Relaxed surfaces of Zn2STe (P-4m2)

Miller indices refer to the conventional cell with roughly a = 4.0 Å, c = 5.7 Å. A slab's termination, or an adsorbate's site, needn't be the most stable one. Unless it was free, the lattice is the bulk crystal's, which may come from another functional.

A (112) slab (7 S, 7 Te and 14 Zn atoms), relaxed in r2SCAN+rVV10:
28
Lattice="5.7438 0 0 0 8.0917 0 0 0 26.6537" pbc="T T F"
Te 2.95 2.098 6.895
S 2.873 5.915 7.325
Zn 1.976 7.958 7.686
Zn 1.623 4.082 7.84
Zn 4.144 2.124 9.232
Zn 4.287 5.882 9.162
Te 5.671 8.088 9.233
S 5.657 3.968 9.351
S 2.799 1.958 11.233
Zn 1.395 3.867 11.228
Te 2.818 6.042 11.331
Zn 1.321 0.078 11.426
Zn 4.213 1.823 13.142
Te 5.65 3.983 13.327
S 5.66 8.029 13.327
Zn 4.213 6.143 13.512
Zn 1.321 7.889 15.228
Te 2.818 1.924 15.323
Zn 1.395 4.099 15.426
S 2.799 6.008 15.421
S 5.657 3.998 17.303
Zn 4.144 5.843 17.422
Te 5.671 7.97 17.42
Zn 4.287 2.085 17.492
Zn 1.623 3.884 18.814
Zn 1.976 0.008 18.968
S 2.873 2.051 19.329
Te 2.95 5.869 19.759

A (100) slab (4 S, 4 Te and 8 Zn atoms), relaxed in r2SCAN+rVV10 with the first 8 atoms held:
16
Lattice="4.0615 0 0 0 5.6995 0 0 0 28.4752" pbc="T T F"
S 0 0 11.191
Zn 2.031 1.244 11.191
Te 2.031 2.85 13.222
Zn 0 4.455 13.222
S 0 0 15.253
Zn 2.031 1.244 15.253
Te 2.031 2.85 17.284
Zn 0 4.455 17.284
S 0 5.562 7.141
Zn 2.031 0.855 7.491
Te 2.031 2.837 9.117
Zn 0 4.447 9.179
S 0 0.057 19.235
Zn 2.031 1.34 19.454
Zn 0 4.01 20.706
Te 2.031 2.779 21.637

A (110) slab (5 S, 5 Te and 10 Zn atoms), relaxed in r2SCAN+rVV10:
20
Lattice="5.6995 0 0 0 5.7438 0 0 0 28.6195" pbc="T T F"
Te 2.665 5.538 8.262
Zn 4.24 1.64 8.381
S 0.153 2.996 8.765
Zn 1.297 1.306 9.995
Zn 4.404 4.413 9.994
Te 2.861 2.844 11.417
S 5.687 5.74 11.474
Zn 4.456 1.44 12.892
Zn 1.232 4.267 12.858
S 0 2.86 14.31
Te 2.85 5.708 14.31
Zn 1.243 1.44 15.727
Zn 4.468 4.267 15.761
S 0.013 5.74 17.146
Te 2.838 2.844 17.202
Zn 4.403 1.306 18.625
Zn 1.295 4.413 18.626
S 5.547 2.996 19.855
Zn 1.459 1.64 20.239
Te 3.035 5.538 20.357

A (001) slab (6 S, 6 Te and 12 Zn atoms), relaxed in r2SCAN+rVV10 with the first 12 atoms held:
24
Lattice="5.7438 0 0 0 5.7438 0 0 0 31.3584" pbc="T T F"
Zn 4.308 1.436 12.829
Zn 1.436 4.308 12.829
S 0 0 14.074
S 2.872 2.872 14.074
Zn 1.436 1.436 15.318
Zn 4.308 4.308 15.318
Te 2.872 0 16.923
Te 0 2.872 16.923
Zn 4.308 1.436 18.529
Zn 1.436 4.308 18.529
S 0 0 19.773
S 2.872 2.872 19.773
Zn 4.308 1.436 8.2
S 2.8 2.944 8.302
S 0.072 5.672 8.302
Zn 1.436 1.436 9.588
Zn 4.308 4.308 9.588
Te 0.001 2.873 11.222
Te 2.871 5.743 11.222
Zn 1.436 1.436 21.038
Zn 4.308 4.308 21.038
Te 3.124 0.252 22.704
Te 5.492 2.62 22.704
Zn 1.436 4.308 22.874

A (001) slab (6 S, 6 Te and 12 Zn atoms), relaxed in r2SCAN+rVV10:
24
Lattice="5.7438 0 0 0 5.7438 0 0 0 31.3584" pbc="T T F"
Te 2.872 0 6.872
Zn 3.982 1.11 8.8
Zn 1.762 4.634 8.8
S 0 0 9.966
S 2.872 2.872 9.966
Zn 1.414 1.458 11.221
Zn 4.329 4.286 11.221
Te 2.872 0 12.809
Te 0 2.872 12.848
Zn 4.297 1.425 14.435
Zn 1.447 4.319 14.435
S 0 0 15.679
S 2.872 2.872 15.679
Zn 1.425 1.447 16.923
Zn 4.319 4.297 16.923
Te 2.872 0 18.51
Te 0 2.872 18.549
Zn 4.286 1.414 20.137
Zn 1.458 4.329 20.137
S 0 0 21.392
S 2.872 2.872 21.392
Zn 1.11 1.762 22.558
Zn 4.634 3.982 22.558
Te 0 2.872 24.486

A (112) slab (10 S, 10 Te and 20 Zn atoms), relaxed in r2SCAN+rVV10 with the first 14 atoms held:
40
Lattice="5.7438 0 0 0 8.0917 0 0 0 32.7223" pbc="T T F"
Te 0 3.983 13.327
S 0 8.029 13.327
Zn 4.308 6.133 13.455
Zn 1.436 7.886 15.221
Te 2.872 1.945 15.35
S 2.872 5.99 15.35
Zn 1.436 4.095 15.478
Zn 4.308 5.847 17.244
S 0 3.952 17.373
Te 0 7.998 17.373
Zn 4.308 2.056 17.501
Zn 1.436 3.809 19.267
S 2.872 1.913 19.395
Te 2.872 5.959 19.395
Te 3.036 2.089 6.9
S 2.951 5.905 7.304
Zn 2.057 7.948 7.678
Zn 1.705 4.074 7.835
Zn 4.371 5.874 9.138
Zn 4.226 2.116 9.24
Te 0.01 8.081 9.228
S 5.74 3.961 9.351
S 2.888 1.95 11.25
Zn 1.485 3.857 11.226
Te 2.894 6.04 11.297
Zn 1.401 0.078 11.424
Zn 4.298 1.83 13.172
Zn 1.426 0.02 19.55
Zn 4.272 1.772 21.299
Te 0.022 3.903 21.425
Zn 4.357 6.085 21.497
S 0.016 7.992 21.473
S 2.869 5.982 23.371
Te 2.882 1.861 23.495
Zn 1.354 7.826 23.482
Zn 1.499 4.068 23.584
Zn 4.577 5.869 24.887
Zn 4.929 1.995 25.045
S 0.08 4.037 25.419
Te 0.164 7.853 25.822
